Relaxed structures: LiFeTi2O6

In LiFeTi2O6, a fraction x of the Ti atoms was replaced by Hf. Every composition used one cell of 10 atoms with 2 of these sites, and the atoms and the lattice relaxed.

LiFeTi2O6 (R3), spin-polarized, not the ground state, relaxed in PBEsol:
{"group": "R3", "cell": {"a": 5.018, "c": 13.69}, "sites": [["Fe", "3a", 0, 0, 0.2842], ["Li", "3a", 0, 0, 0.0013], ["O", "9b", 0.0168, 0.3482, 0.5505], ["O", "9b", 0.0201, 0.6347, 0.057], ["Ti", "3a", 0, 0, 0.4927], ["Ti", "3a", 0, 0, 0.7839]]}

LiFeHfTiO6 (R3), spin-polarized, relaxed in PBEsol:
{"group": "R3", "cell": {"a": 5.164, "c": 13.764}, "sites": [["Fe", "3a", 0, 0, 0.2825], ["Hf", "3a", 0, 0, 0.497], ["Li", "3a", 0, 0, 0.9975], ["O", "9b", 0.0137, 0.6223, 0.0563], ["O", "9b", 0.0176, 0.3725, 0.5517], ["Ti", "3a", 0, 0, 0.7832]]}

LiFeHfTiO6 (R3), spin-polarized, relaxed in r2SCAN:
{"group": "R3", "cell": {"a": 5.174, "c": 13.834}, "sites": [["Fe", "3a", 0, 0, 0.7167], ["Hf", "3a", 0, 0, 0.5025], ["Li", "3a", 0, 0, 0.0036], ["O", "9b", 0.0381, 0.351, 0.7817], ["O", "9b", 0.0585, 0.7115, 0.277], ["Ti", "3a", 0, 0, 0.217]]}

LiFeHf2O6 (R3), spin-polarized, relaxed in HSE06 (doubtful: two programs disagree under PBEsol):
{"group": "R3", "cell": {"a": 5.314, "c": 13.961}, "sites": [["Fe", "3a", 0, 0, 0.7152], ["Hf", "3a", 0, 0, 0.215], ["Hf", "3a", 0, 0, 0.5051], ["Li", "3a", 0, 0, 0.9934], ["O", "9b", 0.0261, 0.3437, 0.783], ["O", "9b", 0.0592, 0.6941, 0.2793]]}

LiFeHf2O6 (R3), spin-polarized, relaxed in PBEsol (doubtful: two programs disagree under PBEsol):
{"group": "R3", "cell": {"a": 5.302, "c": 13.88}, "sites": [["Fe", "3a", 0, 0, 0.2832], ["Hf", "3a", 0, 0, 0.4945], ["Hf", "3a", 0, 0, 0.7846], ["Li", "3a", 0, 0, 0.0057], ["O", "9b", 0.0114, 0.3604, 0.5512], ["O", "9b", 0.0249, 0.7229, 0.3877]]}

LiFeHf2O6 (R3), spin-polarized, relaxed in r2SCAN (doubtful: two programs disagree under PBEsol):
{"group": "R3", "cell": {"a": 5.311, "c": 13.948}, "sites": [["Fe", "3a", 0, 0, 0.2843], ["Hf", "3a", 0, 0, 0.495], ["Hf", "3a", 0, 0, 0.7845], ["Li", "3a", 0, 0, 0.0052], ["O", "9b", 0.0114, 0.3597, 0.5509], ["O", "9b", 0.0256, 0.7235, 0.3876]]}
